Relaxed point defects in Ge2SnPbRb4 (I-4)

Each is one defect in a periodic cell, named by the atoms that it adds and removes. Nearby atoms may have rearranged, and its site needn't be the most stable one. Unless it was free, the lattice is the bulk crystal's, which may come from another functional.

One Pb vacancy (Ge16Pb7Rb32Sn8, charge +2), relaxed in r2SCAN+rVV10:
63
Lattice="-11.3693 0 0 0 -11.3693 0 0 0 18.5915" pbc="T T T"
Rb -10.082 -7.187 0.229
Rb -1.161 -4.154 0.247
Ge -0.68 -10.27 0.851
Ge -10.648 -1.064 0.862
Sn -6.251 -6.975 0.958
Sn -4.913 -4.375 0.965
Rb -2.598 -7.282 2.246
Rb -8.652 -4.066 2.262
Rb -8.666 -9.766 2.363
Rb -2.645 -1.572 2.382
Pb -4.962 -9.989 3.534
Pb -6.356 -1.366 3.496
Ge -10.638 -6.773 3.769
Ge -0.653 -4.575 3.783
Rb -1.174 -9.878 4.575
Rb -10.166 -1.489 4.567
Rb -7.151 -6.875 4.741
Rb -4.177 -4.495 4.707
Ge -1.063 -6.375 5.573
Ge -10.246 -4.998 5.592
Pb -7.061 -10.677 5.707
Pb -4.316 -0.712 5.738
Rb -4.096 -8.363 6.893
Rb -7.314 -3.033 6.898
Rb -1.615 -3.042 7.045
Rb -9.768 -8.371 7.056
Sn -1.31 -10.743 8.307
Sn -10.07 -0.726 8.306
Ge -6.836 -6.419 8.409
Ge -4.675 -5.016 8.4
Rb -1.558 -6.974 9.132
Rb -9.942 -4.522 9.199
Rb -6.907 -9.922 9.342
Rb -4.495 -1.508 9.359
Ge -5.029 -6.826 10.192
Ge -6.452 -4.649 10.239
Sn -10.692 -10.106 10.413
Sn -0.692 -1.361 10.414
Rb -3.04 -9.796 11.527
Rb -8.308 -1.604 11.516
Rb -3.17 -4.018 11.592
Rb -8.325 -7.426 11.673
Pb -0.515 -6.452 12.781
Ge -6.392 -10.29 13.008
Ge -5.003 -1.105 13.035
Rb -4.504 -7.236 13.736
Rb -6.788 -4.178 13.859
Rb -9.883 -10.166 14.049
Rb -1.568 -1.269 14.033
Ge -4.627 -10.681 14.837
Ge -6.819 -0.694 14.817
Pb -10.211 -6.385 15.183
Pb -1.533 -4.957 15.215
Rb -1.715 -8.838 16.232
Rb -7.278 -8.703 16.33
Rb -9.739 -2.646 16.265
Rb -4.102 -2.52 16.425
Sn -4.302 -6.322 17.367
Sn -6.933 -4.958 17.476
Ge -10.26 -10.645 17.631
Ge -1.059 -0.693 17.629
Rb -4.205 -10.151 18.52
Rb -7.155 -1.179 18.463

One Pb vacancy (Ge16Pb7Rb32Sn8, charge -2), relaxed in r2SCAN+rVV10:
63
Lattice="-11.3693 0 0 0 -11.3693 0 0 0 18.5915" pbc="T T T"
Rb -10 -7.22 0.229
Ge -10.634 -1.153 0.882
Ge -0.62 -10.304 0.951
Sn -4.857 -4.358 1.027
Sn -6.289 -6.935 1.062
Rb -2.57 -7.255 2.202
Rb -8.736 -4.093 2.219
Rb -2.545 -1.747 2.262
Rb -8.656 -9.801 2.385
Pb -4.971 -10.083 3.483
Pb -6.4 -1.449 3.561
Ge -0.649 -4.624 3.72
Ge -10.651 -6.827 3.806
Rb -1.218 -9.89 4.564
Rb -10.201 -1.514 4.59
Rb -4.188 -4.51 4.731
Rb -7.187 -6.894 4.784
Ge -1.133 -6.391 5.533
Ge -10.311 -5.033 5.622
Pb -7.037 -10.701 5.749
Pb -4.3 -0.769 5.723
Rb -4.136 -8.397 6.918
Rb -7.505 -3.101 7.018
Rb -1.605 -3.071 7.072
Rb -9.835 -8.335 7.169
Sn -1.33 -10.637 8.271
Ge -4.732 -5.049 8.339
Sn -10.16 -0.772 8.309
Ge -6.935 -6.432 8.43
Rb -1.597 -6.926 9.146
Rb -7.038 -9.934 9.443
Rb -4.547 -1.525 9.379
Rb -10.097 -4.54 9.889
Ge -5.075 -6.821 10.172
Ge -6.466 -4.638 10.198
Sn -0.835 -1.367 10.335
Sn -10.785 -10.102 10.469
Rb -3.107 -9.731 11.516
Rb -3.145 -4.061 11.636
Rb -8.523 -1.559 11.71
Rb -8.306 -7.403 11.79
Pb -0.51 -7.091 12.644
Ge -5.042 -1.106 13.024
Ge -6.393 -10.249 13.053
Pb -0.205 -4.2 13.736
Rb -4.304 -7.113 13.826
Rb -7.086 -4.236 13.831
Rb -1.475 -0.853 13.954
Rb -9.86 -10.036 14.141
Ge -4.591 -10.681 14.814
Ge -6.791 -0.663 14.863
Pb -9.969 -6.373 15.156
Rb -4.005 -2.697 16.141
Rb -1.498 -8.557 16.185
Rb -9.593 -2.536 16.218
Rb -7.233 -8.618 16.299
Sn -4.331 -6.363 17.511
Sn -6.911 -4.948 17.538
Ge -1.003 -0.641 17.644
Ge -10.179 -10.654 17.755
Rb -1.094 -4.287 17.962
Rb -4.086 -10.13 18.394
Rb -7.053 -1.193 18.482

One Pb vacancy (Ge16Pb7Rb32Sn8, charge +1, atomic moments summing to 0.4 μB), relaxed in r2SCAN+rVV10:
63
Lattice="-11.3693 0 0 0 -11.3693 0 0 0 18.5915" pbc="T T T"
Rb -10.094 -7.152 0.135
Rb -1.172 -4.161 0.11
Ge -0.688 -10.234 0.873
Ge -10.672 -1.053 0.885
Sn -6.304 -6.957 1.023
Sn -4.917 -4.372 1.035
Rb -2.622 -7.28 2.257
Rb -8.685 -4.073 2.269
Rb -8.683 -9.747 2.366
Rb -2.644 -1.595 2.353
Pb -4.979 -10.013 3.526
Pb -6.375 -1.385 3.524
Ge -10.649 -6.792 3.774
Ge -0.664 -4.593 3.763
Rb -1.187 -9.891 4.56
Rb -10.176 -1.501 4.561
Rb -4.182 -4.502 4.732
Rb -7.165 -6.876 4.751
Ge -1.089 -6.387 5.558
Ge -10.269 -5.009 5.591
Pb -7.061 -10.679 5.729
Pb -4.321 -0.723 5.75
Rb -4.117 -8.38 6.9
Rb -7.334 -3.041 6.917
Rb -1.612 -3.051 7.046
Rb -9.776 -8.372 7.063
Sn -1.299 -10.742 8.297
Sn -10.074 -0.757 8.287
Ge -6.85 -6.408 8.418
Ge -4.677 -5.022 8.403
Rb -1.583 -6.998 9.124
Rb -9.965 -4.536 9.256
Rb -6.917 -9.919 9.377
Rb -4.491 -1.513 9.391
Ge -5.05 -6.813 10.212
Ge -6.452 -4.623 10.236
Sn -10.671 -10.124 10.396
Sn -0.691 -1.361 10.413
Rb -3.057 -9.789 11.533
Rb -3.087 -4.08 11.604
Rb -8.334 -1.602 11.567
Rb -8.335 -7.396 11.686
Pb -0.709 -6.978 12.768
Ge -6.383 -10.281 13.03
Ge -5.003 -1.109 13.054
Rb -4.45 -7.215 13.796
Rb -6.816 -4.205 13.896
Rb -9.889 -10.095 14.07
Rb -1.549 -1.124 14.053
Ge -6.823 -0.696 14.832
Ge -4.633 -10.689 14.864
Pb -1.276 -4.87 14.875
Pb -10.032 -6.217 14.998
Rb -1.631 -8.723 16.198
Rb -7.283 -8.662 16.328
Rb -9.707 -2.592 16.271
Rb -4.062 -2.604 16.366
Sn -4.34 -6.34 17.462
Sn -6.938 -4.927 17.548
Ge -10.259 -10.631 17.67
Ge -1.075 -0.653 17.654
Rb -4.181 -10.125 18.483
Rb -7.135 -1.171 18.485

One Pb vacancy (Ge16Pb7Rb32Sn8, charge -1, atomic moments summing to 0.4 μB), relaxed in r2SCAN+rVV10:
63
Lattice="-11.3693 0 0 0 -11.3693 0 0 0 18.5915" pbc="T T T"
Rb -10.006 -7.224 0.24
Ge -0.641 -10.303 0.919
Ge -10.644 -1.142 0.87
Sn -4.859 -4.345 1.019
Sn -6.277 -6.921 1.06
Rb -2.577 -7.256 2.212
Rb -8.729 -4.093 2.225
Rb -2.55 -1.736 2.28
Rb -8.661 -9.801 2.389
Pb -4.976 -10.08 3.485
Pb -6.393 -1.451 3.561
Ge -0.649 -4.626 3.73
Ge -10.645 -6.826 3.815
Rb -1.216 -9.895 4.548
Rb -10.194 -1.519 4.578
Rb -4.191 -4.516 4.727
Rb -7.183 -6.898 4.786
Ge -1.131 -6.398 5.538
Ge -10.311 -5.035 5.634
Pb -7.038 -10.706 5.748
Pb -4.298 -0.767 5.72
Rb -4.14 -8.4 6.913
Rb -7.48 -3.096 6.996
Rb -9.821 -8.348 7.145
Rb -1.607 -3.074 7.058
Sn -1.321 -10.651 8.261
Sn -10.144 -0.77 8.302
Ge -6.933 -6.426 8.438
Ge -4.741 -5.046 8.358
Rb -1.612 -6.939 9.127
Rb -7.02 -9.929 9.433
Rb -4.557 -1.523 9.372
Rb -10.076 -4.539 9.754
Ge -5.086 -6.818 10.193
Ge -6.478 -4.632 10.215
Sn -0.831 -1.342 10.33
Sn -10.767 -10.117 10.455
Rb -3.117 -9.732 11.509
Rb -3.148 -4.065 11.619
Rb -8.499 -1.569 11.703
Rb -8.334 -7.398 11.792
Pb -0.597 -7.068 12.689
Ge -6.389 -10.262 13.046
Ge -5.027 -1.103 13.033
Pb -0.134 -4.25 13.689
Rb -4.368 -7.152 13.831
Rb -7.04 -4.234 13.844
Rb -1.487 -0.853 13.957
Rb -9.85 -10.041 14.147
Ge -4.599 -10.672 14.825
Ge -6.792 -0.665 14.862
Pb -9.94 -6.345 15.172
Rb -1.494 -8.555 16.194
Rb -4.026 -2.669 16.181
Rb -9.572 -2.534 16.248
Rb -7.233 -8.632 16.325
Sn -4.328 -6.362 17.503
Sn -6.91 -4.94 17.535
Ge -1.014 -0.648 17.623
Ge -10.193 -10.656 17.732
Rb -1.098 -4.281 18.059
Rb -4.09 -10.123 18.413
Rb -7.061 -1.181 18.504

One Sn vacancy (Ge16Pb8Rb32Sn7, charge +2), relaxed in r2SCAN+rVV10:
63
Lattice="-11.3693 0 0 0 -11.3693 0 0 0 18.5915" pbc="T T T"
Rb -10.13 -7.166 0.104
Rb -1.204 -4.198 0.086
Ge -0.654 -10.269 0.881
Ge -10.635 -1.09 0.894
Sn -6.363 -6.968 1.091
Sn -4.96 -4.377 1.058
Rb -2.625 -7.255 2.22
Rb -8.687 -4.076 2.247
Rb -8.643 -9.733 2.358
Rb -2.584 -1.619 2.377
Pb -4.904 -9.993 3.626
Pb -6.213 -1.367 3.6
Ge -10.644 -6.744 3.76
Ge -0.674 -4.574 3.753
Rb -1.133 -9.828 4.431
Rb -10.125 -1.489 4.477
Rb -7.167 -6.832 4.739
Rb -4.197 -4.534 4.684
Ge -1.071 -6.372 5.559
Ge -10.273 -4.957 5.582
Pb -7.012 -10.655 5.782
Pb -4.242 -0.673 5.956
Rb -4.095 -8.23 6.852
Rb -7.304 -3.013 6.922
Rb -9.77 -8.314 6.979
Rb -1.721 -3.18 7.002
Sn -1.481 -10.638 8.087
Sn -10.309 -0.68 8.146
Ge -6.829 -6.384 8.419
Ge -4.635 -5.008 8.38
Rb -1.574 -6.917 9.146
Rb -9.894 -4.46 9.16
Rb -6.813 -9.86 9.394
Rb -4.484 -1.553 9.532
Ge -5.016 -6.779 10.208
Ge -6.4 -4.593 10.208
Sn -0.675 -0.941 10.318
Rb -8.325 -1.708 11.532
Rb -3.166 -9.718 11.603
Rb -8.289 -7.266 11.724
Rb -3.032 -4.109 11.689
Pb -0.678 -7.118 12.757
Pb -10.678 -4.34 12.798
Ge -6.46 -10.32 13.015
Ge -5.026 -1.127 13.057
Rb -4.523 -7.195 13.905
Rb -6.847 -4.214 13.908
Rb -9.925 -10.241 14.082
Rb -1.563 -1.26 14.057
Ge -4.668 -10.682 14.835
Ge -6.828 -0.722 14.844
Pb -9.993 -6.407 15.006
Pb -1.385 -5.073 14.985
Rb -1.619 -8.724 16.219
Rb -9.744 -2.691 16.202
Rb -7.29 -8.718 16.372
Rb -4.094 -2.647 16.376
Sn -4.387 -6.393 17.555
Sn -6.974 -4.981 17.566
Ge -10.23 -10.68 17.674
Ge -1.047 -0.683 17.661
Rb -4.178 -10.145 18.508
Rb -7.144 -1.22 18.475

One Sn vacancy (Ge16Pb8Rb32Sn7, charge -2), relaxed in r2SCAN+rVV10:
63
Lattice="-11.3693 0 0 0 -11.3693 0 0 0 18.5915" pbc="T T T"
Rb -10.145 -7.215 0.132
Rb -1.229 -4.22 0.097
Ge -0.708 -10.298 0.864
Ge -10.71 -1.128 0.869
Sn -6.421 -6.988 1.049
Sn -4.97 -4.417 1.059
Rb -2.666 -7.31 2.284
Rb -8.704 -4.055 2.296
Rb -8.693 -9.802 2.366
Rb -2.671 -1.617 2.374
Pb -4.891 -10.024 3.534
Pb -6.426 -1.326 3.506
Ge -10.682 -6.811 3.736
Ge -0.667 -4.584 3.703
Rb -1.151 -9.892 4.635
Rb -10.16 -1.481 4.669
Rb -7.157 -6.872 4.781
Rb -4.163 -4.416 4.781
Ge -1.11 -6.345 5.524
Ge -10.272 -5.008 5.528
Pb -6.97 -10.632 5.746
Pb -4.184 -0.634 5.831
Rb -3.994 -8.372 6.968
Rb -7.295 -2.888 6.972
Rb -9.791 -8.377 7.092
Rb -1.504 -2.897 7.125
Sn -1.308 -10.611 8.312
Ge -4.651 -5.012 8.349
Ge -6.846 -6.377 8.414
Sn -10.01 -0.549 8.387
Rb -9.94 -4.292 9.115
Rb -1.503 -6.79 9.16
Rb -6.764 -9.946 9.371
Rb -4.282 -1.507 9.429
Ge -5.022 -6.765 10.195
Ge -6.397 -4.562 10.18
Sn -0.616 -1.189 10.519
Rb -8.337 -1.628 11.497
Rb -2.979 -9.797 11.562
Rb -8.383 -7.299 11.584
Rb -3.013 -4.084 11.626
Pb -0.686 -7.13 12.803
Pb -10.705 -4.323 12.781
Ge -6.43 -10.271 13.048
Ge -5.043 -1.088 13.05
Rb -9.983 -10.28 13.832
Rb -4.486 -7.214 13.811
Rb -6.902 -4.189 13.811
Rb -1.592 -1.287 14.054
Ge -6.85 -0.692 14.845
Ge -4.645 -10.688 14.857
Pb -10.003 -6.438 15.027
Pb -1.364 -5.033 14.997
Rb -1.613 -8.743 16.183
Rb -9.783 -2.678 16.154
Rb -7.352 -8.733 16.309
Rb -4.121 -2.671 16.332
Sn -4.418 -6.431 17.533
Sn -6.983 -4.964 17.541
Ge -10.301 -10.729 17.634
Ge -1.143 -0.713 17.659
Rb -4.225 -10.147 18.475
Rb -7.218 -1.245 18.46

One Sn vacancy (Ge16Pb8Rb32Sn7, charge -1, atomic moments summing to 0.4 μB), relaxed in r2SCAN+rVV10:
63
Lattice="-11.3693 0 0 0 -11.3693 0 0 0 18.5915" pbc="T T T"
Rb -10.153 -7.204 0.122
Rb -1.23 -4.222 0.091
Ge -0.694 -10.289 0.88
Ge -10.691 -1.12 0.886
Sn -6.423 -6.988 1.047
Sn -4.978 -4.424 1.065
Rb -2.65 -7.293 2.275
Rb -8.713 -4.062 2.28
Rb -8.696 -9.781 2.358
Rb -2.658 -1.619 2.365
Pb -4.924 -9.999 3.514
Pb -6.379 -1.345 3.522
Ge -0.671 -4.572 3.725
Ge -10.671 -6.786 3.752
Rb -1.157 -9.876 4.618
Rb -10.16 -1.476 4.642
Rb -7.151 -6.845 4.764
Rb -4.155 -4.442 4.776
Ge -1.095 -6.338 5.545
Ge -10.265 -4.986 5.542
Pb -7.013 -10.618 5.719
Pb -4.274 -0.663 5.773
Rb -4.007 -8.36 6.947
Rb -7.304 -2.914 6.971
Rb -9.765 -8.331 7.061
Rb -1.534 -2.919 7.113
Ge -4.646 -5.013 8.348
Sn -1.202 -10.582 8.372
Ge -6.836 -6.382 8.404
Sn -10.02 -0.518 8.402
Rb -9.93 -4.3 9.131
Rb -1.514 -6.783 9.162
Rb -6.788 -9.933 9.364
Rb -4.298 -1.515 9.436
Ge -5.016 -6.773 10.189
Ge -6.393 -4.572 10.179
Sn -0.635 -1.261 10.513
Rb -8.332 -1.642 11.516
Rb -2.99 -9.814 11.579
Rb -8.366 -7.286 11.599
Rb -3.025 -4.086 11.641
Pb -0.68 -7.13 12.791
Pb -10.705 -4.336 12.782
Ge -6.431 -10.282 13.04
Ge -5.043 -1.101 13.054
Rb -9.984 -10.283 13.837
Rb -4.494 -7.215 13.818
Rb -6.898 -4.201 13.824
Rb -1.588 -1.288 14.075
Ge -6.852 -0.698 14.842
Ge -4.655 -10.691 14.857
Pb -10.003 -6.436 15.024
Pb -1.373 -5.046 14.986
Rb -1.614 -8.743 16.183
Rb -9.782 -2.683 16.157
Rb -7.36 -8.739 16.307
Rb -4.124 -2.681 16.337
Sn -4.423 -6.43 17.534
Sn -6.987 -4.969 17.541
Ge -10.295 -10.722 17.641
Ge -1.125 -0.712 17.681
Rb -4.21 -10.149 18.462
Rb -7.203 -1.24 18.458

One Ge vacancy (Ge15Pb8Rb32Sn8, charge -1, atomic moments summing to 0.5 μB), loosely relaxed in r2SCAN+rVV10:
63
Lattice="-11.3693 0 0 0 -11.3693 0 0 0 18.5915" pbc="T T T"
Rb -10.174 -7.235 0.07
Rb -1.19 -4.222 0.069
Ge -0.729 -10.229 0.927
Sn -4.954 -4.396 1.027
Sn -6.372 -6.98 1.051
Rb -2.626 -7.28 2.232
Rb -8.624 -4.161 2.281
Rb -2.658 -1.584 2.321
Rb -8.736 -9.716 2.362
Pb -5.006 -9.982 3.538
Pb -6.415 -1.348 3.514
Ge -10.664 -6.746 3.783
Ge -0.631 -4.532 3.751
Rb -1.254 -9.794 4.556
Rb -10.188 -1.445 4.562
Rb -4.164 -4.484 4.691
Rb -7.156 -6.867 4.754
Ge -1.093 -6.302 5.562
Ge -10.246 -4.967 5.589
Pb -7.076 -10.647 5.747
Pb -4.339 -0.706 5.747
Rb -4.081 -8.359 6.914
Rb -7.292 -3.01 6.91
Rb -9.784 -8.34 7.045
Rb -1.613 -3.004 7.051
Sn -1.289 -10.639 8.256
Sn -10.088 -0.726 8.277
Ge -6.796 -6.376 8.386
Ge -4.598 -5.015 8.367
Rb -1.498 -6.898 9.156
Rb -9.877 -4.457 9.171
Rb -6.927 -9.885 9.417
Rb -4.463 -1.494 9.425
Ge -5.006 -6.788 10.191
Ge -6.378 -4.59 10.184
Sn -10.664 -10.084 10.386
Sn -0.731 -1.286 10.373
Rb -3.047 -9.761 11.565
Rb -8.347 -1.61 11.574
Rb -8.36 -7.313 11.662
Rb -3.022 -4.078 11.659
Pb -0.708 -7.079 12.778
Pb -10.686 -4.317 12.78
Ge -6.397 -10.28 13.028
Ge -4.99 -1.097 13.035
Rb -4.515 -7.189 13.88
Rb -6.873 -4.198 13.866
Rb -9.897 -10.211 14.134
Rb -1.503 -1.185 14.075
Ge -4.606 -10.684 14.845
Ge -6.786 -0.7 14.829
Pb -10.005 -6.411 14.992
Pb -1.379 -5.002 14.991
Rb -1.602 -8.728 16.189
Rb -9.765 -2.681 16.172
Rb -7.31 -8.746 16.402
Rb -4.033 -2.639 16.374
Sn -4.358 -6.425 17.549
Sn -6.992 -4.965 17.543
Ge -1.066 -0.658 17.715
Ge -10.254 -10.826 17.851
Rb -7.14 -1.229 18.424
Rb -4.125 -10.133 18.465

One interstitial Pb atom (Ge16Pb9Rb32Sn8, charge +2), relaxed in r2SCAN+rVV10:
65
Lattice="-11.3693 0 0 0 -11.3693 0 0 0 18.5915" pbc="T T T"
Rb -10.138 -7.094 0.012
Rb -1.221 -4.124 0.013
Ge -0.714 -10.218 0.861
Ge -10.647 -1.004 0.856
Sn -5.064 -4.233 1.246
Sn -6.304 -6.933 1.273
Rb -2.37 -7.154 2.099
Rb -8.985 -4.072 2.099
Rb -8.933 -9.505 2.297
Rb -2.433 -1.702 2.303
Pb -5.66 -11.27 2.491
Ge -10.637 -6.684 3.835
Ge -0.727 -4.538 3.808
Pb -4.991 -8.842 3.899
Pb -6.431 -2.292 3.918
Rb -1.203 -9.761 4.54
Rb -10.197 -1.441 4.524
Rb -7.307 -6.292 4.912
Rb -4.074 -4.866 4.873
Pb -7.093 -10.634 5.345
Pb -4.306 -0.542 5.371
Ge -1.07 -6.342 5.614
Ge -10.329 -4.855 5.622
Rb -1.647 -2.922 7.042
Rb -9.733 -8.268 7.052
Rb -4.008 -8.233 7.236
Rb -7.377 -2.962 7.244
Sn -1.297 -10.577 8.217
Sn -10.076 -0.61 8.205
Ge -6.784 -6.29 8.479
Ge -4.599 -4.908 8.462
Rb -1.442 -6.773 9.238
Rb -9.936 -4.417 9.255
Rb -6.95 -9.795 9.44
Rb -4.408 -1.406 9.432
Sn -10.697 -9.982 10.332
Ge -4.998 -6.679 10.29
Ge -6.375 -4.502 10.285
Sn -0.666 -1.222 10.324
Rb -3.014 -9.657 11.572
Rb -8.341 -1.527 11.578
Rb -8.35 -7.219 11.7
Rb -3.003 -3.981 11.696
Pb -0.677 -6.966 12.815
Pb -10.671 -4.22 12.835
Ge -6.375 -10.181 13.015
Ge -4.98 -1.007 13.009
Rb -4.485 -7.073 13.913
Rb -6.863 -4.116 13.902
Rb -9.853 -10.107 14.004
Rb -1.487 -1.09 13.998
Ge -4.574 -10.585 14.797
Ge -6.758 -0.599 14.818
Pb -9.987 -6.305 15.029
Pb -1.375 -4.9 15.023
Rb -1.543 -8.602 16.124
Rb -9.806 -2.605 16.134
Rb -7.266 -8.656 16.379
Rb -4.074 -2.548 16.368
Ge -10.283 -10.599 17.636
Ge -1.082 -0.623 17.643
Sn -4.364 -6.252 17.728
Sn -6.986 -4.963 17.7
Rb -4.067 -9.974 18.228
Rb -7.288 -1.241 18.254

One interstitial Pb atom (Ge16Pb9Rb32Sn8, charge -2), relaxed in r2SCAN+rVV10:
65
Lattice="-11.3693 0 0 0 -11.3693 0 0 0 18.5915" pbc="T T T"
Rb -10.064 -7.171 0.085
Rb -1.093 -4.127 0.164
Sn -6.488 -7.551 0.514
Ge -0.651 -10.256 0.798
Ge -10.629 -1.066 0.836
Sn -4.716 -4.247 0.939
Rb -2.324 -7.242 1.987
Rb -8.695 -9.704 2.393
Rb -8.473 -4.3 2.424
Rb -2.642 -1.516 2.385
Pb -5.526 -6.395 2.984
Pb -5.028 -9.885 3.453
Pb -6.331 -1.455 3.581
Ge -0.669 -4.534 3.826
Ge -10.685 -6.737 3.875
Rb -1.295 -9.815 4.479
Rb -10.11 -1.518 4.463
Rb -4.075 -4.203 4.969
Rb -7.555 -7.012 5.47
Ge -1.216 -6.316 5.56
Pb -7.095 -10.632 5.661
Ge -10.34 -4.983 5.699
Pb -4.331 -0.564 5.787
Rb -4.171 -8.094 6.661
Rb -7.285 -3.034 6.894
Rb -10.054 -8.456 7.099
Rb -1.571 -2.958 7.082
Sn -1.349 -10.67 8.281
Sn -10.104 -0.726 8.268
Ge -4.636 -4.977 8.525
Ge -6.819 -6.316 8.657
Rb -1.56 -6.899 9.159
Rb -9.86 -4.46 9.244
Rb -6.899 -9.86 9.319
Rb -4.478 -1.484 9.425
Ge -4.957 -6.781 10.33
Sn -10.671 -10.095 10.38
Ge -6.31 -4.567 10.442
Sn -0.727 -1.294 10.388
Rb -3.031 -9.778 11.541
Rb -8.304 -1.652 11.547
Rb -8.355 -7.342 11.702
Rb -2.974 -4.051 11.717
Pb -0.694 -7.036 12.806
Ge -6.338 -10.352 12.95
Pb -10.626 -4.307 12.861
Ge -4.953 -1.175 13.027
Rb -4.443 -7.224 13.812
Rb -9.886 -10.252 14.006
Rb -6.838 -4.249 13.987
Rb -1.481 -1.229 14.07
Ge -4.568 -10.71 14.777
Ge -6.743 -0.728 14.809
Pb -9.994 -6.412 15.031
Pb -1.371 -5.014 15.071
Rb -7.305 -8.753 16.036
Rb -1.616 -8.711 16.185
Rb -9.676 -2.697 16.249
Rb -4.055 -2.69 16.337
Sn -4.351 -6.363 17.382
Ge -10.222 -10.677 17.6
Ge -1.059 -0.703 17.626
Sn -6.916 -4.962 17.671
Rb -4.174 -10.262 18.418
Rb -7.118 -1.166 18.552

One interstitial Pb atom (Ge16Pb9Rb32Sn8, charge +1, atomic moments summing to 0.4 μB), relaxed in r2SCAN+rVV10:
65
Lattice="-11.3693 0 0 0 -11.3693 0 0 0 18.5915" pbc="T T T"
Rb -10.116 -7.092 0.034
Rb -1.245 -4.122 0.023
Ge -0.701 -10.206 0.854
Ge -10.649 -1.002 0.855
Sn -6.315 -6.944 1.201
Sn -5.046 -4.252 1.188
Rb -2.417 -7.133 2.091
Rb -8.952 -4.081 2.1
Rb -8.89 -9.524 2.326
Rb -2.451 -1.7 2.321
Pb -5.602 -11.291 2.463
Ge -10.649 -6.681 3.832
Ge -0.726 -4.531 3.81
Pb -4.96 -8.879 3.918
Pb -6.518 -2.235 3.949
Rb -1.232 -9.756 4.518
Rb -10.179 -1.445 4.536
Rb -7.289 -6.3 4.881
Rb -4.103 -4.841 4.851
Pb -7.068 -10.653 5.442
Pb -4.31 -0.54 5.442
Ge -1.081 -6.336 5.615
Ge -10.331 -4.865 5.63
Rb -9.729 -8.283 7.028
Rb -1.652 -2.913 7.028
Rb -4.026 -8.257 7.238
Rb -7.359 -2.925 7.267
Sn -1.288 -10.57 8.229
Sn -10.083 -0.621 8.232
Ge -6.78 -6.284 8.48
Ge -4.597 -4.91 8.469
Rb -1.45 -6.779 9.227
Rb -9.931 -4.419 9.239
Rb -6.954 -9.796 9.41
Rb -4.414 -1.398 9.414
Sn -10.687 -9.981 10.344
Ge -4.996 -6.684 10.295
Ge -6.371 -4.503 10.294
Sn -0.685 -1.213 10.341
Rb -3.02 -9.656 11.573
Rb -8.344 -1.532 11.578
Rb -8.343 -7.223 11.697
Rb -3.007 -3.978 11.698
Pb -0.684 -6.967 12.811
Pb -10.664 -4.227 12.825
Ge -6.37 -10.184 13
Ge -4.984 -1.016 13
Rb -4.492 -7.079 13.917
Rb -6.859 -4.115 13.907
Rb -9.85 -10.105 14.016
Rb -1.496 -1.1 14.013
Ge -4.577 -10.593 14.791
Ge -6.764 -0.598 14.807
Pb -9.985 -6.308 15.024
Pb -1.37 -4.896 15.017
Rb -1.55 -8.594 16.134
Rb -9.794 -2.611 16.148
Rb -7.258 -8.656 16.391
Rb -4.091 -2.544 16.39
Ge -10.267 -10.599 17.639
Sn -4.379 -6.281 17.647
Sn -6.979 -4.929 17.645
Ge -1.081 -0.608 17.64
Rb -4.063 -9.944 18.242
Rb -7.275 -1.254 18.279

One interstitial Pb atom (Ge16Pb9Rb32Sn8, charge -1, atomic moments summing to 0.5 μB), relaxed in r2SCAN+rVV10:
65
Lattice="-11.3693 0 0 0 -11.3693 0 0 0 18.5915" pbc="T T T"
Rb -10.129 -7.191 0.068
Rb -1.15 -4.149 0.155
Sn -6.578 -7.579 0.518
Ge -0.652 -10.287 0.829
Ge -10.629 -1.099 0.848
Sn -4.784 -4.106 0.885
Rb -2.326 -7.319 2.121
Rb -8.571 -4.197 2.33
Rb -8.749 -9.741 2.416
Rb -2.609 -1.521 2.407
Pb -5.536 -6.236 2.829
Pb -5.062 -9.921 3.477
Pb -6.319 -1.419 3.562
Ge -0.66 -4.553 3.813
Ge -10.643 -6.742 3.857
Rb -10.123 -1.504 4.503
Rb -1.244 -9.857 4.555
Rb -4.033 -4.209 4.997
Rb -7.473 -7.005 5.382
Ge -1.141 -6.329 5.584
Pb -7.101 -10.655 5.702
Ge -10.303 -4.973 5.671
Pb -4.323 -0.569 5.792
Rb -4.135 -8.143 6.714
Rb -7.287 -3.029 6.901
Rb -9.967 -8.424 7.142
Rb -1.551 -2.962 7.112
Sn -1.325 -10.658 8.286
Sn -10.096 -0.724 8.275
Ge -4.641 -4.991 8.49
Ge -6.824 -6.344 8.617
Rb -1.556 -6.901 9.173
Rb -9.869 -4.463 9.241
Rb -6.885 -9.869 9.351
Rb -4.467 -1.482 9.431
Ge -4.977 -6.768 10.323
Sn -10.66 -10.092 10.385
Ge -6.342 -4.56 10.373
Sn -0.721 -1.288 10.394
Rb -3.024 -9.767 11.555
Rb -8.317 -1.637 11.55
Rb -8.347 -7.343 11.7
Rb -2.985 -4.057 11.701
Pb -0.69 -7.047 12.807
Pb -10.646 -4.311 12.851
Ge -6.332 -10.347 12.953
Ge -4.948 -1.166 13.028
Rb -4.452 -7.195 13.872
Rb -6.865 -4.223 13.903
Rb -9.895 -10.263 14.002
Rb -1.475 -1.222 14.07
Ge -4.567 -10.706 14.787
Ge -6.743 -0.724 14.808
Pb -9.99 -6.416 15.024
Pb -1.351 -5.005 15.062
Rb -7.33 -8.77 16.027
Rb -1.607 -8.72 16.191
Rb -9.677 -2.712 16.251
Rb -4.053 -2.687 16.285
Sn -4.34 -6.399 17.533
Ge -10.241 -10.701 17.615
Sn -6.9 -5.011 17.58
Ge -1.067 -0.724 17.65
Rb -4.158 -10.282 18.425
Rb -7.127 -1.1 18.514
